Relaxed point defects in AsSeS (C2/m)

Each is one defect in a periodic cell, named by the atoms that it adds and removes. Nearby atoms may have rearranged, and its site needn't be the most stable one. Unless it was free, the lattice is the bulk crystal's, which may come from another functional.

Se in place of one As atom (As15S16Se17, charge +1), loosely relaxed in r2SCAN+rVV10:
48
Lattice="-10.6242 0 0.1447 5.2967 7.561 6.6939 -5.2967 7.561 -6.6939" pbc="T T T"
Se -11.946 7.612 -5.723
Se -14.206 7.621 -5.179
S -3.549 5.833 -3.734
S -8.872 7.554 -3.71
S -3.533 9.419 -3.708
S -7.053 3.772 -2.876
S -7.017 11.427 -2.896
S -12.33 5.821 -2.8
S -7.034 7.561 -2.823
S -12.304 9.401 -2.824
As -1.561 7.604 -1.371
As -6.916 1.784 -1.174
As -6.877 13.026 -1.155
As -6.859 5.513 -1.078
As -6.886 9.223 -1.011
Se -9.283 1.925 -0.771
Se -9.237 5.643 -0.761
Se -3.912 7.602 -0.815
Se -9.266 9.492 -0.809
Se -3.944 11.388 -0.756
Se -9.248 13.218 -0.764
Se -3.929 3.781 -0.721
As -1.542 3.774 -0.726
As -1.565 11.411 -0.734
As -9.064 3.831 0.939
Se -6.684 3.835 0.908
Se -1.383 5.661 0.923
Se -6.703 7.58 0.923
Se -1.37 9.495 0.901
As -9.072 11.327 0.899
Se -6.685 11.371 0.876
Se -1.358 1.942 0.965
Se -1.383 13.217 0.959
As -3.741 1.676 1.112
As -3.754 9.243 1.094
As -3.751 5.502 1.337
As -3.749 13.064 1.357
As -9.063 7.617 1.539
S 1.697 5.846 2.93
S 1.733 9.414 2.923
S -3.594 7.595 2.956
S -3.612 3.87 3.06
S -3.646 11.385 3.07
S -1.755 7.627 3.831
S -7.058 5.846 3.899
S -7.023 9.411 3.875
As 3.698 7.625 5.249
Se 1.359 7.601 5.895

Se in place of one As atom (As15S16Se17, charge +3), loosely relaxed in r2SCAN+rVV10:
48
Lattice="-10.6242 0 0.1447 5.2967 7.561 6.6939 -5.2967 7.561 -6.6939" pbc="T T T"
Se -11.88 7.554 -5.477
Se -14.088 7.942 -5.301
S -3.462 9.667 -3.692
S -8.939 7.576 -3.647
S -3.666 6.094 -3.08
S -7.07 3.459 -2.964
S -7.058 7.679 -2.867
S -6.964 11.396 -2.908
S -12.389 5.501 -2.846
S -12.236 9.597 -2.84
As -6.911 1.774 -1.362
Se -3.951 7.485 -1.256
As -1.548 3.924 -1.184
As -6.895 9.307 -1.193
As -1.613 11.677 -1.17
As -1.576 7.849 -1.148
As -6.886 13.004 -1.072
Se -3.912 3.699 -0.778
Se -9.229 5.618 -0.766
As -6.844 5.667 -0.768
Se -9.274 9.485 -0.774
Se -3.983 11.43 -0.835
Se -9.264 13.173 -0.751
Se -9.243 1.876 -0.684
Se -1.356 5.649 0.74
Se -1.483 9.303 0.813
Se -1.344 1.818 0.915
Se -6.685 3.878 0.925
Se -6.671 7.548 0.927
As -9.1 11.319 0.873
Se -6.715 11.351 0.861
Se -1.406 13.138 0.92
As -3.779 13.196 0.96
As -9.069 4.043 1.195
As -3.695 5.331 1.151
As -3.731 1.675 1.312
As -9.039 7.604 1.547
As -3.795 9.297 1.479
S -3.552 3.813 3.016
S 1.73 5.724 2.963
S -3.687 7.537 3.038
S 1.745 9.279 2.983
S -3.681 11.031 2.99
S -1.814 7.539 3.819
S -6.999 5.726 3.874
S -7.01 9.367 3.947
As 3.81 7.815 5.643
Se 1.376 7.573 5.975

Se in place of one As atom (As15S16Se17, charge -1), relaxed in r2SCAN+rVV10:
48
Lattice="-10.6242 0 0.1447 5.2967 7.561 6.6939 -5.2967 7.561 -6.6939" pbc="T T T"
Se -14.621 7.593 -6.023
Se -11.787 7.544 -5.891
S -3.616 9.613 -3.754
S -3.654 5.648 -3.712
S -8.954 7.597 -3.686
S -7.049 7.639 -2.978
S -7.075 11.282 -2.863
S -7.027 3.828 -2.825
S -12.402 5.685 -2.787
S -12.366 9.584 -2.796
As -1.599 3.86 -1.416
As -6.917 9.372 -1.38
As -1.594 11.383 -1.433
As -6.727 1.619 -1.084
As -6.894 5.423 -0.977
Se -9.17 1.853 -0.8
Se -3.938 3.834 -0.796
Se -9.262 5.728 -0.813
Se -9.247 9.471 -0.825
Se -3.927 11.36 -0.801
As -6.755 13.146 -0.766
Se -9.209 13.314 -0.804
Se -3.962 7.615 -0.705
As -1.597 7.592 -0.724
As -9.006 7.618 0.846
Se -1.419 1.866 0.91
Se -6.668 7.585 0.909
Se -1.391 9.452 0.945
Se -1.352 13.275 0.935
Se -6.719 3.802 0.968
Se -1.37 5.699 0.963
Se -6.709 11.404 1.015
As -3.756 13.071 1.06
As -3.833 1.608 1.184
As -3.741 5.413 1.182
As -3.744 9.305 1.402
As -9.056 3.849 1.615
As -9.053 11.422 1.622
S -3.64 3.784 2.975
S 1.709 5.63 2.972
S 1.712 9.636 2.954
S -3.569 11.357 2.984
S -3.533 7.637 3.117
S -1.617 7.613 3.799
S -7.033 5.608 3.881
S -7.039 9.643 3.914
Se 1.431 7.543 5.966
As 3.915 7.584 6.023

Se in place of one As atom (As15S16Se17, charge -3), loosely relaxed in r2SCAN+rVV10:
48
Lattice="-10.6242 0 0.1447 5.2967 7.561 6.6939 -5.2967 7.561 -6.6939" pbc="T T T"
Se -14.55 7.483 -5.991
Se -11.705 7.675 -5.832
S -3.66 5.511 -3.787
S -8.923 7.494 -3.657
S -3.587 9.525 -3.71
S -7.114 3.911 -2.858
S -7.021 7.479 -2.914
S -12.425 5.549 -2.801
S -12.319 9.508 -2.808
S -7.015 11.477 -2.816
As -1.627 3.762 -1.46
As -1.565 11.239 -1.373
As -6.904 5.721 -1.347
As -6.8 13.305 -1.31
Se -3.955 3.768 -0.824
Se -9.269 5.683 -0.81
Se -3.988 7.612 -0.758
Se -3.95 11.292 -0.843
Se -9.208 13.238 -0.816
Se -9.248 1.786 -0.739
As -6.749 1.912 -0.651
As -1.432 7.546 -0.678
Se -9.303 9.377 -0.721
As -6.741 9.462 -0.619
As -9.23 7.537 0.805
As -3.93 9.443 0.792
Se -1.354 1.824 0.91
As -3.805 1.855 0.905
Se -1.387 5.681 0.94
Se -6.681 7.619 0.921
Se -1.363 9.38 0.862
Se -6.701 3.795 1.02
Se -6.739 11.314 1.009
Se -1.418 13.227 0.951
As -3.797 13.274 1.447
As -3.752 5.727 1.472
As -9.04 3.746 1.63
As -9.121 11.229 1.556
S 1.722 5.532 2.943
S -3.573 3.91 3.02
S 1.646 9.513 2.971
S -3.669 11.489 2.98
S -3.595 7.471 3.062
S -1.69 7.487 3.792
S -7.08 9.545 3.859
S -7.052 5.515 3.958
As 3.886 7.523 6.033
Se 1.41 7.599 5.964

Se in place of one S atom (As16S15Se17, charge +2), relaxed in r2SCAN+rVV10:
48
Lattice="-10.6242 0 0.1447 5.2967 7.561 6.6939 -5.2967 7.561 -6.6939" pbc="T T T"
Se -11.934 7.542 -5.714
As -14.296 7.346 -5.495
S -3.445 5.52 -3.788
S -3.593 9.686 -3.614
Se -6.708 7.096 -3.504
S -8.725 7.872 -3.533
S -12.198 5.662 -2.862
S -7.091 3.603 -2.778
S -7.107 11.546 -2.836
S -12.324 9.634 -2.723
As -1.59 7.293 -1.278
As -6.923 13.362 -1.167
As -6.859 1.848 -0.995
As -6.935 5.462 -1.018
Se -3.946 7.519 -0.976
As -6.989 9.611 -0.954
As -1.587 11.035 -0.969
As -1.524 3.688 -0.925
Se -3.941 3.832 -0.846
Se -9.285 5.699 -0.828
Se -3.925 11.5 -0.783
Se -9.353 9.541 -0.684
Se -9.281 13.307 -0.691
Se -9.234 1.835 -0.575
As -3.875 5.684 0.812
Se -1.43 5.676 0.758
Se -6.682 7.552 0.797
Se -1.392 9.4 0.924
Se -6.706 11.198 0.902
As -3.727 13.312 0.858
Se -1.325 2.046 0.972
Se -6.668 3.778 0.951
Se -1.334 13.254 1.143
As -9.045 7.343 1.158
As -9.048 3.621 1.404
As -9.091 11.121 1.386
As -3.646 2.045 1.554
As -3.724 9.439 1.592
S 1.765 5.75 2.854
S 1.628 9.378 2.925
S -3.676 3.915 3.036
S -3.59 7.609 3.033
S -3.676 11.185 3.124
S -6.986 5.825 3.781
S -1.709 7.61 3.861
S -7.117 9.412 3.893
As 3.681 7.555 5.162
Se 1.38 7.58 5.886

Se in place of one S atom (As16S15Se17, charge +4), loosely relaxed in r2SCAN+rVV10:
48
Lattice="-10.6242 0 0.1447 5.2967 7.561 6.6939 -5.2967 7.561 -6.6939" pbc="T T T"
As -14.222 7.569 -5.721
Se -11.885 7.558 -5.618
Se -6.451 7.551 -4.06
S -3.581 5.285 -3.558
S -3.566 9.834 -3.573
S -8.438 7.505 -3.366
S -7.094 3.534 -2.865
S -12.28 9.671 -2.771
S -7.111 11.579 -2.844
S -12.298 5.439 -2.746
As -6.904 1.85 -1.198
As -6.896 13.29 -1.173
As -1.536 3.959 -1.072
As -1.812 7.567 -1.073
As -1.501 11.164 -1.107
Se -4.123 7.59 -1.023
As -7.03 5.594 -0.895
As -7.047 9.564 -0.925
Se -9.406 5.696 -0.76
Se -9.415 9.425 -0.774
Se -9.237 1.843 -0.667
Se -3.897 3.609 -0.691
Se -3.879 11.484 -0.651
Se -9.231 13.28 -0.648
Se -1.408 5.73 0.819
Se -6.816 7.561 0.779
Se -1.406 9.403 0.802
Se -6.701 3.94 0.911
Se -6.696 11.184 0.915
As -3.639 1.906 1.085
Se -1.233 1.941 1.057
As -9.229 7.563 1.087
Se -1.233 13.164 1.064
As -3.63 13.181 1.193
As -3.799 9.475 1.259
As -3.782 5.702 1.378
As -9.047 3.899 1.561
As -9.041 11.225 1.576
S 1.649 5.814 2.905
S 1.671 9.304 2.904
S -3.682 4.011 3.034
S -3.583 7.559 3.01
S -3.668 11.13 3.018
S -1.695 7.547 3.81
S -7.086 5.771 3.856
S -7.06 9.326 3.85
As 3.704 7.552 5.181
Se 1.399 7.546 6.028

Se in place of one S atom (As16S15Se17, charge +5, atomic moments summing to 0.7 μB), loosely relaxed in r2SCAN+rVV10:
48
Lattice="-10.6242 0 0.1447 5.2967 7.561 6.6939 -5.2967 7.561 -6.6939" pbc="T T T"
As -14.237 7.568 -5.762
Se -11.886 7.57 -5.689
Se -6.445 7.55 -4.071
S -3.598 5.293 -3.556
S -3.582 9.825 -3.569
S -8.426 7.501 -3.365
S -7.088 3.576 -2.857
S -12.295 9.654 -2.773
S -7.097 11.548 -2.84
S -12.316 5.46 -2.743
As -6.92 1.861 -1.19
As -6.912 13.283 -1.181
As -1.537 3.965 -1.078
As -1.498 11.16 -1.116
As -1.744 7.566 -1.029
As -7.07 5.577 -0.904
Se -4.085 7.606 -0.904
As -7.073 9.575 -0.928
Se -9.435 5.691 -0.76
Se -9.433 9.428 -0.773
Se -9.257 1.846 -0.686
Se -3.899 3.616 -0.679
Se -9.248 13.277 -0.672
Se -3.878 11.473 -0.648
Se -1.403 5.724 0.831
Se -6.811 7.555 0.783
Se -1.396 9.409 0.809
Se -6.713 3.93 0.907
Se -6.702 11.192 0.914
As -3.611 1.906 1.085
Se -1.213 1.946 1.053
As -9.211 7.568 1.105
Se -1.209 13.157 1.056
As -3.8 9.457 1.225
As -3.601 13.163 1.197
As -3.786 5.701 1.362
As -9.058 3.893 1.572
As -9.047 11.233 1.579
S 1.647 5.808 2.911
S 1.663 9.308 2.908
S -3.599 7.553 3.013
S -3.652 11.156 3.041
S -3.664 3.992 3.058
S -7.085 5.768 3.848
S -1.704 7.55 3.79
S -7.064 9.329 3.832
As 3.714 7.555 5.176
Se 1.415 7.546 6.022

S in place of one As atom (As15S17Se16, charge +1), loosely relaxed in r2SCAN+rVV10:
48
Lattice="-10.6242 0 0.1447 5.2967 7.561 6.6939 -5.2967 7.561 -6.6939" pbc="T T T"
Se -11.892 7.581 -5.624
S -13.966 7.605 -5.002
S -3.527 5.933 -3.767
S -3.473 9.309 -3.766
S -8.882 7.524 -3.67
S -7.015 3.734 -2.936
S -6.987 11.465 -2.936
S -12.347 5.787 -2.761
S -7.006 7.554 -2.837
S -12.281 9.419 -2.799
As -6.917 1.853 -1.318
As -1.584 7.603 -1.331
As -6.884 9.248 -1.071
As -6.848 13.07 -1.145
As -6.838 5.583 -0.997
Se -9.258 9.496 -0.895
Se -9.247 1.873 -0.824
Se -9.221 5.622 -0.821
Se -3.942 7.615 -0.808
Se -3.957 11.396 -0.756
Se -9.205 13.269 -0.781
Se -3.947 3.748 -0.693
As -1.566 3.744 -0.657
As -1.581 11.406 -0.688
As -9.088 3.749 0.787
As -9.102 11.35 0.754
Se -6.72 11.376 0.841
Se -6.716 3.835 0.908
Se -1.421 5.678 0.925
Se -6.721 7.575 0.892
Se -1.416 9.483 0.894
Se -1.391 1.928 1.016
Se -1.393 13.222 0.996
As -3.811 9.281 1.111
As -3.773 1.679 1.159
As -3.778 5.521 1.359
As -3.749 13.106 1.366
As -9.08 7.606 1.584
S 1.667 5.846 2.947
S 1.719 9.416 2.912
S -3.619 7.589 2.958
S -3.606 3.898 3.098
S -3.632 11.324 3.07
S -1.748 7.641 3.784
S -7.085 5.849 3.907
S -7.048 9.397 3.895
As 3.699 7.612 5.28
Se 1.353 7.587 5.947

S in place of one As atom (As15S17Se16, charge +3), loosely relaxed in r2SCAN+rVV10:
48
Lattice="-10.6242 0 0.1447 5.2967 7.561 6.6939 -5.2967 7.561 -6.6939" pbc="T T T"
Se -11.986 7.402 -5.139
S -13.991 7.849 -4.852
S -8.909 7.594 -3.665
S -3.455 9.587 -3.676
S -3.637 5.984 -2.994
S -12.405 5.482 -2.946
S -7.008 11.505 -2.948
S -7.047 7.627 -2.828
S -12.231 9.675 -2.805
As -6.953 13.235 -1.342
As -6.947 1.934 -1.246
Se -3.912 7.504 -1.229
As -1.542 7.885 -1.217
Se -9.256 5.603 -0.974
As -6.899 5.83 -1.021
As -6.852 9.444 -0.957
As -1.574 11.682 -1.021
Se -9.294 1.901 -0.863
Se -4.005 3.649 -0.752
As -1.623 3.722 -0.821
Se -3.954 11.455 -0.772
Se -9.233 9.614 -0.749
Se -9.245 13.295 -0.694
As -9.113 3.795 0.723
Se -6.721 3.75 0.744
Se -1.446 5.645 0.763
Se -1.395 9.263 0.805
Se -1.386 1.885 0.928
Se -6.671 7.517 0.88
Se -6.623 11.262 0.882
As -9.004 11.431 0.894
Se -1.387 13.179 0.985
As -3.768 13.291 1.061
As -3.783 1.742 1.235
As -3.79 5.478 1.278
As -3.732 9.424 1.321
As -9.029 7.482 1.641
S 1.788 5.663 2.934
S -3.693 7.448 2.928
S -3.622 3.89 3.043
S 1.725 9.211 2.977
S -3.558 11.033 2.959
S -1.638 10.991 3.625
S -1.838 7.477 3.772
S -7.026 9.267 3.929
S -6.98 5.758 3.952
As 3.768 7.66 5.476
Se 1.345 7.546 5.971

S in place of one As atom (As15S17Se16, charge -1), loosely relaxed in r2SCAN+rVV10:
48
Lattice="-10.6242 0 0.1447 5.2967 7.561 6.6939 -5.2967 7.561 -6.6939" pbc="T T T"
S -14.69 7.584 -6.265
Se -11.859 7.559 -5.86
S -3.601 9.569 -3.767
S -3.626 5.691 -3.715
S -8.935 7.593 -3.68
S -7.036 7.643 -2.966
S -7.063 11.26 -2.859
S -7.027 3.855 -2.816
S -12.383 5.684 -2.767
S -12.368 9.575 -2.768
As -1.595 3.868 -1.393
As -6.923 9.385 -1.383
As -1.59 11.369 -1.401
As -6.736 1.605 -1.07
As -6.913 5.426 -0.96
Se -9.183 1.804 -0.838
Se -3.936 3.845 -0.783
Se -9.277 5.728 -0.808
Se -9.25 9.478 -0.821
Se -3.93 11.344 -0.779
Se -9.221 13.355 -0.849
Se -3.955 7.611 -0.689
As -1.579 7.59 -0.73
As -6.761 13.191 -0.729
As -8.989 7.623 0.84
Se -1.406 1.862 0.897
Se -1.372 9.449 0.948
Se -1.343 13.283 0.928
Se -6.728 3.772 0.967
Se -1.353 5.692 0.962
Se -6.655 7.575 0.951
Se -6.71 11.426 1.019
As -3.736 13.075 1.096
As -3.806 1.622 1.203
As -3.727 5.432 1.192
As -3.727 9.3 1.385
As -9.059 3.798 1.643
As -9.048 11.477 1.659
S 1.698 9.678 2.95
S -3.624 3.759 2.971
S 1.687 5.578 2.971
S -3.563 11.377 2.989
S -3.509 7.621 3.098
S -1.598 7.608 3.792
S -7.059 5.568 3.885
S -7.058 9.666 3.912
Se 1.415 7.552 5.96
As 3.874 7.584 5.982

S in place of one As atom (As15S17Se16, charge -3), relaxed in r2SCAN+rVV10:
48
Lattice="-10.6242 0 0.1447 5.2967 7.561 6.6939 -5.2967 7.561 -6.6939" pbc="T T T"
S -14.611 7.545 -6.261
Se -11.782 7.625 -5.917
S -3.574 5.675 -3.785
S -3.555 9.556 -3.776
S -8.887 7.586 -3.61
S -6.982 7.594 -2.868
S -7.034 3.909 -2.839
S -12.348 5.651 -2.787
S -12.325 9.593 -2.776
S -7.028 11.414 -2.835
As -1.62 3.865 -1.409
As -1.632 11.331 -1.367
As -6.852 5.55 -1.054
As -6.796 13.13 -1.084
As -6.736 1.647 -1.004
As -6.789 9.232 -0.928
Se -9.251 13.319 -0.877
Se -9.23 1.77 -0.834
Se -3.955 3.849 -0.777
Se -9.266 5.732 -0.782
Se -3.943 7.603 -0.677
Se -9.256 9.404 -0.735
Se -3.973 11.344 -0.746
As -1.34 7.577 -0.606
As -9.26 7.57 0.826
Se -1.381 1.847 0.897
Se -6.69 3.802 0.932
Se -6.658 7.618 0.9
Se -1.365 9.422 0.933
Se -6.689 11.409 0.944
Se -1.372 13.3 0.946
Se -1.351 5.708 0.963
As -3.85 9.212 1.117
As -3.805 1.669 1.202
As -3.776 5.546 1.224
As -3.752 13.116 1.305
As -9.027 3.772 1.583
As -9.033 11.426 1.576
S 1.674 5.554 2.936
S 1.671 9.666 2.943
S -3.586 3.83 2.995
S -3.583 7.556 3.037
S -3.604 11.486 3.029
S -1.67 7.558 3.763
S -7.097 5.581 3.928
S -7.077 9.643 3.895
Se 1.377 7.61 5.99
As 3.831 7.585 5.971
